Relaxed structures from a DFT study of interstitial In inside the layer in free-standing monolayer InSe

They can include metastable forms and reference structures, such as a clean host or a free molecule. Learned potentials proposed many of the starting structures, and made any amorphous part.

A slab (In73Se72, net moment 1 μB), relaxed in HSE06:
145
Lattice="24.2335 0 0 -12.1167 20.9868 0 0 0 21" pbc="T T F"
Se 0.018 2.342 6.81
Se 20.176 2.343 6.811
Se -2.02 5.869 6.833
Se -10.064 19.802 6.831
Se 6.025 19.802 6.831
Se 10.097 19.8 6.813
Se 4.054 2.333 6.877
Se 8.082 2.332 6.89
Se 12.113 2.333 6.89
Se 16.141 2.333 6.879
Se 2.028 5.843 6.877
Se 6.063 5.833 6.891
Se 10.097 5.831 6.894
Se 14.131 5.833 6.891
Se 18.167 5.843 6.878
Se -4.042 9.341 6.881
Se 0.003 9.341 6.88
Se 4.041 9.331 6.89
Se 8.079 9.328 6.894
Se 12.116 9.328 6.894
Se 16.153 9.331 6.891
Se -6.058 12.826 6.888
Se -2.02 12.83 6.886
Se 2.018 12.827 6.888
Se 6.057 12.822 6.89
Se 10.097 12.82 6.892
Se 14.138 12.822 6.89
Se -8.069 16.315 6.882
Se -4.035 16.321 6.886
Se -0.004 16.321 6.886
Se 4.03 16.315 6.881
Se 8.071 16.31 6.877
Se 12.123 16.31 6.878
Se -6.046 19.817 6.881
Se -2.019 19.82 6.889
Se 2.007 19.818 6.881
In -2.019 3.517 8.009
In -12.1 20.978 8.009
In 8.06 20.978 8.01
In 8.083 0.001 8.143
In 12.111 0.001 8.143
In 2.026 3.502 8.092
In 6.07 3.504 8.142
In 10.097 3.501 8.147
In 14.124 3.504 8.143
In 18.169 3.502 8.095
In -4.041 7.009 8.118
In 0.002 7.009 8.117
In 4.05 7.004 8.142
In 8.082 6.998 8.149
In 12.113 6.998 8.149
In 16.145 7.003 8.142
In -6.062 10.498 8.143
In -2.019 10.501 8.136
In 2.023 10.498 8.142
In 6.061 10.493 8.147
In 10.097 10.489 8.149
In 14.134 10.492 8.147
In -8.076 13.986 8.143
In -4.038 13.992 8.143
In -0.001 13.992 8.142
In 4.037 13.986 8.143
In 8.076 13.979 8.142
In 12.118 13.979 8.142
In -10.087 17.482 8.117
In -6.052 17.486 8.137
In -2.02 17.488 8.143
In 2.013 17.486 8.137
In 6.048 17.482 8.117
In 10.097 17.481 8.095
In -8.066 20.982 8.117
In 4.027 20.981 8.118
In -2.021 3.556 10.8
In -12.066 20.958 10.8
In 8.027 20.959 10.801
In 4.053 0 10.92
In 8.082 0 10.945
In 12.112 0 10.945
In 16.142 0 10.921
In 2.092 3.54 10.903
In 6.078 3.504 10.945
In 10.097 3.5 10.95
In 14.118 3.504 10.946
In 18.105 3.539 10.906
In -4.045 7.008 10.921
In 0.006 7.008 10.92
In 4.054 7.01 10.945
In 16.141 7.009 10.945
In -6.061 10.497 10.944
In -2.02 10.499 10.938
In 2.022 10.497 10.944
In 6.06 10.493 10.95
In 14.134 10.493 10.95
In -8.076 13.988 10.945
In -4.038 13.992 10.944
In -0.001 13.992 10.944
In 4.037 13.988 10.944
In 8.074 13.972 10.945
In 12.121 13.972 10.945
In 10.098 17.409 10.906
In -10.089 17.478 10.92
In -6.054 17.487 10.939
In -2.02 17.488 10.944
In 2.015 17.487 10.939
In 6.051 17.478 10.92
In 8.082 6.999 10.951
In 12.112 6.999 10.951
In 10.097 10.489 10.952
Se -0.026 2.317 12.076
Se 20.222 2.316 12.08
Se 10.098 19.854 12.078
Se 4.042 2.328 12.188
Se 8.08 2.329 12.205
Se 12.115 2.329 12.206
Se 16.153 2.328 12.189
Se -2.019 5.81 12.159
Se 2.017 5.835 12.189
Se 6.059 5.83 12.204
Se 10.097 5.829 12.207
Se 14.136 5.83 12.204
Se 18.178 5.834 12.19
Se -4.037 9.322 12.192
Se -0.002 9.322 12.191
Se 4.037 9.331 12.205
Se 8.077 9.328 12.207
Se 12.117 9.328 12.207
Se 16.157 9.331 12.205
Se -6.057 12.826 12.201
Se -2.02 12.824 12.199
Se 2.018 12.826 12.201
Se 6.055 12.826 12.205
Se 10.097 12.825 12.204
Se 14.14 12.826 12.205
Se -8.082 16.328 12.192
Se -4.04 16.324 12.199
Se 0.001 16.324 12.199
Se 4.043 16.328 12.191
Se 8.073 16.324 12.189
Se 12.122 16.324 12.189
Se -10.113 19.831 12.159
Se -6.064 19.822 12.192
Se -2.02 19.819 12.201
Se 2.025 19.822 12.192
Se 6.075 19.831 12.159
In 22.221 1.168 14.19

A slab (In73Se72, charge +2, net moment 1 μB), relaxed in HSE06:
145
Lattice="24.2335 0 0 -12.1167 20.9868 0 0 0 21" pbc="T T F"
Se 4.062 2.331 7.826
Se 8.086 2.33 7.838
Se 12.109 2.33 7.838
Se 16.134 2.331 7.826
Se 2.03 5.849 7.825
Se 6.065 5.833 7.836
Se 10.097 5.831 7.834
Se 14.13 5.833 7.836
Se 18.165 5.849 7.826
Se -2.019 5.972 7.819
Se 4.042 9.334 7.838
Se 8.079 9.326 7.833
Se 12.116 9.326 7.834
Se 16.153 9.334 7.839
Se -4.045 9.361 7.834
Se 0.007 9.361 7.834
Se -6.052 12.828 7.834
Se -2.019 12.831 7.843
Se 2.014 12.828 7.834
Se 6.054 12.819 7.838
Se 10.098 12.817 7.836
Se 14.142 12.818 7.838
Se -8.051 16.299 7.833
Se -4.032 16.319 7.842
Se -0.006 16.319 7.843
Se 4.013 16.299 7.834
Se 8.066 16.304 7.825
Se 12.129 16.304 7.825
Se -9.971 19.748 7.815
Se 5.933 19.748 7.817
Se -6.024 19.809 7.833
Se -2.019 19.813 7.834
Se 1.986 19.809 7.834
Se 0.03 2.349 7.882
Se 20.165 2.349 7.882
Se 10.098 19.788 7.885
In -2.019 3.677 8.955
In -11.955 20.897 8.951
In 7.917 20.898 8.951
In 4.133 0.018 9.097
In 8.104 0.004 9.099
In 12.092 0.004 9.099
In 16.062 0.019 9.099
In 2.102 3.545 9.094
In 6.089 3.511 9.094
In 10.098 3.509 9.097
In 14.107 3.511 9.094
In 18.094 3.545 9.096
In 4.066 7.014 9.094
In 8.088 7.001 9.095
In 12.107 7.001 9.095
In 16.129 7.014 9.094
In 0.063 7.065 9.098
In 20.132 7.065 9.099
In -2.019 10.513 9.102
In 2.036 10.512 9.099
In 6.069 10.487 9.097
In 10.098 10.481 9.094
In 14.126 10.487 9.097
In 18.159 10.512 9.099
In -4.038 13.991 9.102
In 0 13.991 9.102
In 4.031 13.966 9.099
In 8.075 13.958 9.093
In 12.12 13.958 9.093
In 16.165 13.966 9.098
In 6.029 17.398 9.098
In 10.098 17.394 9.094
In 14.167 17.398 9.097
In -6.039 17.478 9.101
In -2.019 17.488 9.102
In 2.002 17.478 9.102
In 22.215 1.157 10.518
In 4.137 0.019 11.893
In 8.105 0.005 11.9
In 12.091 0.005 11.901
In 16.058 0.02 11.894
In 2.103 3.546 11.887
In 6.088 3.511 11.898
In 10.098 3.509 11.898
In 14.107 3.511 11.898
In 18.092 3.546 11.888
In 4.066 7.014 11.898
In 8.088 7.001 11.897
In 12.107 7.001 11.897
In 16.129 7.014 11.898
In 0.066 7.069 11.894
In 20.129 7.069 11.895
In -2.019 10.513 11.903
In 2.038 10.512 11.9
In 6.069 10.487 11.898
In 10.097 10.481 11.897
In 14.126 10.487 11.898
In 18.158 10.512 11.901
In -4.038 13.991 11.903
In 0 13.991 11.903
In 4.031 13.965 11.9
In 8.076 13.959 11.897
In 12.12 13.959 11.897
In 16.164 13.965 11.9
In 6.027 17.394 11.894
In 10.098 17.392 11.886
In 14.168 17.394 11.893
In -6.04 17.478 11.901
In -2.019 17.488 11.903
In 2.002 17.478 11.902
In -2.019 3.7 12.033
In -11.935 20.886 12.036
In 7.898 20.887 12.036
Se 0.027 2.347 13.095
Se 20.168 2.348 13.095
Se 10.098 19.792 13.09
Se 4.058 2.332 13.163
Se 8.085 2.332 13.157
Se 12.11 2.333 13.157
Se 16.136 2.333 13.164
Se 2.031 5.845 13.164
Se 6.065 5.833 13.155
Se 10.097 5.832 13.159
Se 14.13 5.833 13.156
Se 18.164 5.846 13.165
Se -2.019 5.984 13.184
Se 4.044 9.332 13.157
Se 8.08 9.326 13.159
Se 12.114 9.326 13.159
Se 16.151 9.332 13.158
Se -4.048 9.36 13.167
Se 0.01 9.36 13.167
Se -6.055 12.827 13.168
Se -2.019 12.831 13.162
Se 2.016 12.827 13.168
Se 6.057 12.819 13.157
Se 10.098 12.818 13.155
Se 14.139 12.819 13.157
Se -8.053 16.298 13.165
Se -4.033 16.319 13.162
Se -0.005 16.319 13.162
Se 4.015 16.298 13.166
Se 8.07 16.306 13.164
Se 12.126 16.306 13.163
Se -9.959 19.741 13.185
Se 5.922 19.742 13.184
Se -6.024 19.811 13.166
Se -2.019 19.816 13.168
Se 1.986 19.812 13.167

A slab (In73Se72, charge +1), relaxed in HSE06:
145
Lattice="24.2335 0 0 -12.1167 20.9868 0 0 0 21" pbc="T T F"
Se 5.928 12.766 7.721
Se 14.253 12.765 7.723
Se 10.089 19.974 7.722
Se 4.037 2.349 7.821
Se 8.072 2.342 7.824
Se 12.107 2.342 7.824
Se 16.142 2.349 7.821
Se 0 2.372 7.829
Se 20.179 2.372 7.829
Se -2.027 5.849 7.822
Se 2.007 5.844 7.812
Se 6.049 5.834 7.82
Se 10.089 5.841 7.828
Se 14.13 5.833 7.821
Se 18.172 5.843 7.813
Se -4.039 9.335 7.822
Se -0.015 9.335 7.821
Se 4.01 9.318 7.829
Se 8.046 9.327 7.817
Se 12.133 9.326 7.817
Se 16.17 9.317 7.829
Se -6.037 12.828 7.829
Se -2.027 12.831 7.813
Se 1.983 12.829 7.829
Se -8.064 16.319 7.818
Se -4.04 16.337 7.821
Se -0.016 16.337 7.821
Se 4.007 16.32 7.818
Se -6.067 19.832 7.828
Se -2.027 19.835 7.824
Se 2.012 19.832 7.828
Se -10.106 19.86 7.817
Se 6.052 19.86 7.818
Se 10.09 12.819 7.9
Se 8.052 16.344 7.896
Se 12.123 16.346 7.9
In 7.889 13.901 8.989
In 12.29 13.9 8.986
In 10.085 17.708 8.99
In 4.042 0.026 9.08
In 8.073 0.013 9.081
In 12.105 0.013 9.081
In 16.137 0.026 9.08
In 0.003 0.053 9.076
In 20.175 0.053 9.076
In -2.028 3.529 9.083
In 2.029 3.526 9.078
In 6.058 3.506 9.081
In 10.089 3.505 9.081
In 14.121 3.505 9.081
In 18.15 3.525 9.079
In -0.007 7.006 9.079
In 4.026 6.984 9.078
In 8.063 6.991 9.079
In 12.116 6.99 9.08
In 16.153 6.983 9.078
In 20.186 7.006 9.08
In 10.09 10.434 9.067
In -6.048 10.494 9.083
In -2.027 10.506 9.08
In 1.994 10.494 9.082
In 6.02 10.475 9.076
In 14.159 10.473 9.076
In -8.042 13.992 9.077
In -4.023 14.009 9.078
In -0.03 14.01 9.079
In 3.99 13.992 9.076
In -10.044 17.537 9.067
In -6.05 17.502 9.08
In -2.028 17.508 9.081
In 1.993 17.502 9.08
In 5.988 17.536 9.067
In 10.095 15.167 10.67
In 4.04 0.023 11.881
In 8.073 0.013 11.882
In 12.106 0.013 11.882
In 16.139 0.022 11.881
In 0.014 0.077 11.888
In 20.164 0.077 11.888
In -2.028 3.535 11.88
In 2.033 3.531 11.876
In 6.058 3.505 11.881
In 10.089 3.505 11.882
In 14.121 3.505 11.882
In 18.146 3.53 11.876
In -4.047 7.007 11.88
In -0.007 7.007 11.88
In 4.024 6.978 11.876
In 8.065 6.994 11.881
In 12.114 6.994 11.881
In 16.156 6.977 11.876
In 10.09 10.445 11.853
In -6.044 10.492 11.881
In -2.027 10.506 11.88
In 1.99 10.492 11.88
In 6.005 10.454 11.887
In 14.174 10.451 11.888
In 7.751 13.82 11.901
In 12.432 13.817 11.9
In -8.016 13.989 11.888
In -4.017 14.011 11.876
In -0.036 14.011 11.876
In 3.964 13.989 11.888
In -10.054 17.531 11.853
In -6.054 17.503 11.881
In -2.028 17.509 11.882
In 1.997 17.503 11.882
In 5.998 17.53 11.854
In 10.084 17.87 11.903
Se 10.092 12.869 12.95
Se 12.08 16.319 12.949
Se 8.094 16.319 12.955
Se 4.035 2.348 13.138
Se 8.072 2.342 13.139
Se 12.106 2.342 13.14
Se 16.144 2.347 13.139
Se 0.007 2.389 13.137
Se 20.172 2.389 13.138
Se 2.008 5.844 13.146
Se 6.049 5.836 13.138
Se 10.089 5.843 13.134
Se 14.13 5.836 13.139
Se 18.172 5.844 13.147
Se -2.027 5.853 13.141
Se -4.036 9.333 13.141
Se -0.018 9.333 13.141
Se 4 9.304 13.137
Se 8.059 9.34 13.132
Se 12.121 9.339 13.133
Se 16.18 9.303 13.137
Se -6.019 12.826 13.138
Se -2.027 12.832 13.146
Se 1.966 12.826 13.137
Se -8.081 16.324 13.133
Se -4.042 16.336 13.139
Se -0.014 16.336 13.139
Se 4.024 16.324 13.133
Se -10.111 19.843 13.133
Se -6.068 19.831 13.134
Se -2.028 19.835 13.14
Se 2.013 19.831 13.135
Se 6.057 19.843 13.132
Se 5.87 12.733 13.278
Se 14.312 12.73 13.278
Se 10.089 20.042 13.279

A slab (In73Se72, charge +1), relaxed in HSE06:
145
Lattice="24.2335 0 0 -12.1167 20.9868 0 0 0 21" pbc="T T F"
Se -2.019 6.03 7.721
Se -9.925 19.722 7.723
Se 5.884 19.72 7.723
Se -6.053 12.828 7.847
Se 2.015 12.827 7.847
Se -2.019 19.816 7.847
Se 4.045 2.321 7.864
Se 8.083 2.334 7.855
Se 12.112 2.334 7.855
Se 16.15 2.321 7.863
Se 2.013 5.839 7.864
Se 6.057 5.828 7.86
Se 10.098 5.832 7.854
Se 14.139 5.829 7.861
Se 18.182 5.84 7.864
Se 4.043 9.331 7.855
Se 8.081 9.326 7.855
Se 12.115 9.326 7.855
Se 16.153 9.331 7.855
Se -4.051 9.37 7.858
Se 0.014 9.37 7.857
Se -2.019 12.836 7.853
Se 6.058 12.82 7.855
Se 10.098 12.828 7.861
Se 14.138 12.82 7.855
Se -8.047 16.29 7.858
Se -4.029 16.318 7.853
Se -0.009 16.318 7.853
Se 4.009 16.289 7.857
Se 8.066 16.323 7.864
Se 12.129 16.324 7.864
Se -6.015 19.812 7.858
Se 1.976 19.811 7.857
Se -0.025 2.317 8.047
Se 10.096 19.849 8.047
Se 20.22 2.316 8.05
In 8.106 0.008 9.117
In 12.088 0.008 9.117
In 2.074 3.529 9.145
In 6.073 3.5 9.114
In 10.098 3.507 9.112
In 14.122 3.5 9.114
In 18.12 3.529 9.146
In -2.018 3.859 9.102
In 4.048 7.006 9.114
In 8.082 6.997 9.112
In 12.114 6.998 9.112
In 16.148 7.007 9.114
In -4.059 7.058 9.108
In 0.021 7.058 9.108
In -2.019 10.518 9.114
In 2.041 10.513 9.117
In 6.066 10.489 9.112
In 10.098 10.49 9.112
In 14.129 10.489 9.113
In 18.155 10.514 9.117
In -4.039 13.991 9.113
In 0.001 13.991 9.113
In 4.032 13.962 9.117
In 8.073 13.978 9.114
In 12.123 13.978 9.114
In 16.163 13.963 9.117
In -10.053 17.44 9.109
In 6.014 17.438 9.109
In 10.097 17.426 9.146
In -6.037 17.477 9.114
In -2.019 17.49 9.113
In 1.998 17.477 9.114
In -11.807 20.807 9.102
In 7.765 20.804 9.102
In -8.013 20.974 9.109
In 3.973 20.974 9.109
In 22.211 1.168 10.349
In 8.101 0.008 11.914
In 12.093 0.007 11.914
In 2.077 3.531 11.932
In 6.076 3.5 11.915
In 10.097 3.506 11.913
In 14.119 3.5 11.915
In 18.116 3.531 11.931
In -4.051 7.039 11.92
In 0.013 7.038 11.92
In 4.05 7.009 11.915
In 8.082 6.998 11.913
In 12.113 6.998 11.913
In 16.146 7.009 11.915
In -2.019 10.514 11.911
In 2.038 10.51 11.914
In 6.066 10.489 11.913
In 10.098 10.489 11.913
In 14.13 10.489 11.913
In 18.158 10.51 11.914
In -4.04 13.991 11.914
In 0.001 13.991 11.914
In 4.033 13.967 11.915
In 8.071 13.975 11.915
In 12.124 13.975 11.915
In 16.162 13.967 11.914
In 10.097 17.421 11.932
In -10.066 17.456 11.92
In -6.04 17.479 11.911
In -2.019 17.49 11.914
In 2.001 17.478 11.912
In 6.027 17.455 11.92
In -8.034 20.977 11.92
In 3.994 20.977 11.92
In -2.019 3.715 12.015
In -11.932 20.878 12.015
In 7.89 20.876 12.015
Se 0.013 2.34 13.102
Se 20.18 2.339 13.1
Se 10.096 19.803 13.103
Se 4.062 2.318 13.179
Se 8.086 2.334 13.173
Se 12.109 2.334 13.173
Se 16.132 2.318 13.179
Se 6.059 5.83 13.167
Se 10.097 5.833 13.17
Se 14.136 5.83 13.166
Se 2.019 5.856 13.178
Se 18.176 5.857 13.179
Se 4.045 9.333 13.173
Se 8.08 9.326 13.17
Se 12.115 9.326 13.17
Se 16.15 9.333 13.173
Se -4.047 9.358 13.165
Se 0.008 9.358 13.165
Se -6.053 12.828 13.18
Se -2.019 12.834 13.172
Se 2.015 12.828 13.18
Se 6.056 12.817 13.173
Se 10.098 12.825 13.166
Se 14.139 12.818 13.173
Se -8.055 16.301 13.165
Se -4.031 16.319 13.172
Se -0.008 16.319 13.172
Se 4.016 16.3 13.165
Se 8.054 16.31 13.179
Se 12.141 16.31 13.179
Se -6.028 19.813 13.165
Se -2.02 19.816 13.18
Se 1.988 19.812 13.165
Se -2.019 5.979 13.279
Se -9.969 19.747 13.278
Se 5.928 19.745 13.277

A slab (In73Se72, net moment 1 μB), relaxed in HSE06:
145
Lattice="24.2335 0 0 -12.1167 20.9868 0 0 0 21" pbc="T T F"
Se 12.231 16.221 7.726
Se 7.984 16.269 7.74
Se 10.066 19.97 7.728
Se 4.024 2.322 7.824
Se 8.065 2.324 7.821
Se 12.107 2.33 7.82
Se -0.01 2.361 7.839
Se 16.152 2.352 7.828
Se 20.185 2.382 7.802
Se -2.014 5.845 7.836
Se 2.021 5.836 7.815
Se 6.051 5.817 7.821
Se 10.091 5.822 7.82
Se 14.132 5.827 7.81
Se 18.179 5.847 7.818
Se -4.026 9.335 7.822
Se 0.009 9.337 7.816
Se 4.043 9.321 7.823
Se 8.073 9.314 7.822
Se 12.132 9.314 7.828
Se 16.172 9.322 7.818
Se -6.042 12.822 7.836
Se -2.007 12.829 7.816
Se 2.029 12.831 7.828
Se 6.041 12.802 7.785
Se 14.175 12.792 7.802
Se -8.058 16.3 7.84
Se -4.032 16.321 7.815
Se -0.003 16.329 7.823
Se 4.01 16.319 7.785
Se -10.117 19.809 7.823
Se -6.074 19.813 7.824
Se -2.034 19.821 7.821
Se 2.006 19.823 7.822
Se 10.134 12.798 7.858
Se 6.053 19.866 7.858
In 10.117 17.499 8.671
In -0.007 0.019 9.073
In 12.101 -0.001 9.075
In 16.122 0.023 9.085
In 20.16 0.068 9.137
In 2.02 3.512 9.081
In 6.045 3.486 9.076
In 10.085 3.49 9.073
In 14.123 3.503 9.074
In 18.176 3.52 9.076
In 22.194 3.515 9.09
In -4.037 7.009 9.08
In 0.012 7.01 9.076
In 4.039 6.992 9.076
In 8.069 6.982 9.075
In 12.115 6.981 9.074
In 16.15 6.993 9.064
In -6.046 10.489 9.08
In -2.006 10.501 9.075
In 2.029 10.497 9.073
In 6.058 10.496 9.073
In 10.101 10.452 9.085
In 14.156 10.482 9.076
In 12.158 13.928 9.136
In -4.021 13.995 9.076
In 0.008 13.997 9.073
In 4.058 14.002 9.062
In 8.081 13.954 9.056
In 16.16 13.965 9.09
In -10.085 17.473 9.073
In -6.045 17.483 9.081
In -2.022 17.491 9.076
In 2.021 17.487 9.073
In 6.028 17.51 9.056
In -8.095 20.977 9.08
In -4.056 20.981 9.076
In 10.391 15.931 11.161
In 8.892 18.524 11.159
In 12.089 -0.001 11.874
In 16.104 0.032 11.878
In 24.166 0.006 11.873
In 2.013 3.508 11.878
In 6.035 3.476 11.876
In 10.077 3.486 11.873
In 14.112 3.503 11.872
In -2.023 3.557 11.896
In 18.135 3.581 11.878
In -4.036 7.02 11.88
In 0.021 7.023 11.874
In 4.036 6.987 11.875
In 8.063 6.972 11.874
In 12.109 6.972 11.872
In 16.146 6.99 11.86
In 10.099 10.433 11.878
In 14.188 10.418 11.878
In -6.036 10.484 11.88
In -2 10.505 11.875
In 2.031 10.498 11.871
In 6.052 10.477 11.877
In 8.023 13.888 11.854
In -8.029 13.958 11.896
In -4.005 13.995 11.874
In 0.01 13.998 11.871
In 4.046 13.995 11.872
In 14.108 17.427 11.873
In -6.052 17.479 11.878
In -2.029 17.491 11.875
In 2.003 17.492 11.877
In 5.941 17.493 11.854
In -8.126 20.959 11.88
In -4.069 20.978 11.876
In 20.096 0.337 11.982
In 12.358 13.738 11.982
Se 8.13 16.353 12.937
Se 4.015 2.31 13.129
Se 8.06 2.321 13.13
Se 12.1 2.33 13.128
Se -0.01 2.352 13.119
Se 16.139 2.363 13.13
Se 2.02 5.836 13.138
Se 6.046 5.809 13.13
Se 10.087 5.816 13.128
Se 14.132 5.827 13.131
Se -2.002 5.885 13.138
Se 18.162 5.887 13.143
Se -4.014 9.342 13.139
Se 0.016 9.346 13.136
Se 4.037 9.317 13.13
Se 8.065 9.3 13.134
Se 12.136 9.298 13.13
Se 16.198 9.288 13.144
Se -6.002 12.813 13.138
Se -1.995 12.83 13.136
Se 2.028 12.831 13.122
Se 10.12 12.772 13.101
Se 12.197 16.149 13.136
Se -8.066 16.304 13.119
Se -4.033 16.32 13.138
Se -0.01 16.327 13.13
Se -10.163 19.783 13.1
Se -6.089 19.811 13.129
Se -2.044 19.821 13.13
Se 1.989 19.824 13.134
Se 6.023 19.868 13.1
Se 9.986 19.977 13.135
Se 6.024 12.792 13.175
Se 3.993 16.31 13.175
Se 20.15 2.584 13.274
Se 14.332 12.661 13.273

A slab (In73Se72, net moment 1 μB), relaxed in HSE06:
145
Lattice="24.2335 0 0 -12.1167 20.9868 0 0 0 21" pbc="T T F"
Se -2.019 6.005 7.719
Se -9.942 19.731 7.715
Se 5.908 19.733 7.72
Se 4.064 2.316 7.83
Se 8.088 2.333 7.832
Se 12.108 2.333 7.832
Se 16.132 2.317 7.833
Se 6.059 5.829 7.839
Se 10.098 5.832 7.835
Se 14.136 5.83 7.84
Se 2.019 5.857 7.83
Se 18.176 5.858 7.832
Se 4.046 9.334 7.832
Se 8.081 9.325 7.834
Se 12.114 9.325 7.835
Se 16.15 9.335 7.832
Se -4.049 9.365 7.84
Se 0.011 9.366 7.839
Se -6.051 12.828 7.824
Se -2.019 12.836 7.834
Se 2.014 12.828 7.824
Se 6.055 12.815 7.831
Se 10.098 12.823 7.839
Se 14.14 12.815 7.831
Se -8.048 16.293 7.838
Se -4.028 16.317 7.834
Se -0.009 16.317 7.834
Se 4.011 16.294 7.839
Se 8.054 16.308 7.83
Se 12.143 16.307 7.829
Se -6.018 19.81 7.839
Se -2.018 19.813 7.824
Se 1.982 19.81 7.84
Se 0.019 2.34 7.926
Se 20.175 2.344 7.923
Se 10.1 19.797 7.923
In -2.02 3.74 9.004
In -11.903 20.861 9.004
In 7.87 20.866 9.003
In 8.104 0.006 9.091
In 12.092 0.006 9.092
In 2.078 3.53 9.085
In 6.075 3.497 9.09
In 10.098 3.505 9.092
In 14.12 3.498 9.091
In 18.117 3.531 9.088
In -4.05 7.043 9.085
In 0.012 7.043 9.084
In 4.047 7.009 9.09
In 8.081 6.997 9.091
In 12.114 6.997 9.091
In 16.147 7.01 9.091
In -2.019 10.515 9.093
In 2.038 10.511 9.09
In 6.065 10.489 9.092
In 10.097 10.489 9.091
In 14.13 10.489 9.092
In 18.157 10.511 9.091
In -4.039 13.99 9.092
In 0.002 13.99 9.092
In 4.033 13.965 9.09
In 8.07 13.976 9.09
In 12.125 13.976 9.089
In 16.163 13.965 9.091
In 10.099 17.42 9.084
In -10.06 17.454 9.082
In -6.038 17.477 9.093
In -2.019 17.49 9.092
In 2.001 17.478 9.094
In 6.023 17.454 9.084
In -8.03 20.971 9.083
In 3.993 20.972 9.086
In 22.215 1.165 10.598
In 8.107 0.006 11.889
In 12.088 0.006 11.89
In 2.073 3.529 11.874
In 6.074 3.497 11.891
In 10.097 3.505 11.893
In 14.12 3.498 11.893
In 18.12 3.529 11.877
In -2.023 3.828 11.944
In 4.046 7.008 11.892
In 8.08 6.997 11.892
In 12.113 6.997 11.892
In 16.147 7.009 11.892
In -4.057 7.058 11.899
In 0.017 7.057 11.897
In -2.019 10.518 11.892
In 2.04 10.514 11.889
In 6.065 10.489 11.892
In 10.097 10.49 11.892
In 14.129 10.489 11.893
In 18.155 10.515 11.89
In -4.039 13.99 11.893
In 0.001 13.99 11.893
In 4.031 13.962 11.889
In 8.07 13.977 11.891
In 12.125 13.977 11.891
In 16.165 13.962 11.889
In -10.051 17.441 11.896
In 6.014 17.443 11.897
In 10.097 17.426 11.873
In -6.036 17.476 11.892
In -2.019 17.489 11.893
In 1.999 17.476 11.892
In -11.827 20.818 11.943
In 7.791 20.825 11.945
In -8.014 20.97 11.896
In 3.976 20.971 11.899
Se -0.004 2.329 12.995
Se 20.194 2.333 13.003
Se 10.099 19.822 12.996
Se 4.055 2.318 13.143
Se 16.138 2.319 13.146
Se 2.016 5.85 13.144
Se 6.058 5.829 13.143
Se 10.097 5.832 13.149
Se 14.136 5.83 13.144
Se 18.177 5.851 13.145
Se 8.08 9.325 13.149
Se 12.114 9.326 13.149
Se -4.053 9.375 13.148
Se 0.014 9.374 13.147
Se 10.097 12.825 13.143
Se -8.043 16.286 13.147
Se 4.006 16.287 13.147
Se 8.059 16.315 13.144
Se 12.136 16.315 13.143
Se -6.01 19.809 13.147
Se 1.971 19.809 13.148
Se 8.086 2.332 13.151
Se 12.108 2.332 13.151
Se 4.044 9.334 13.15
Se 16.15 9.335 13.151
Se -6.052 12.828 13.16
Se -2.019 12.837 13.153
Se 2.014 12.828 13.159
Se 6.055 12.817 13.15
Se 14.14 12.817 13.151
Se -4.028 16.316 13.153
Se -0.01 16.316 13.153
Se -2.019 19.814 13.16
Se -2.019 6.045 13.285
Se -9.909 19.712 13.284
Se 5.872 19.713 13.284
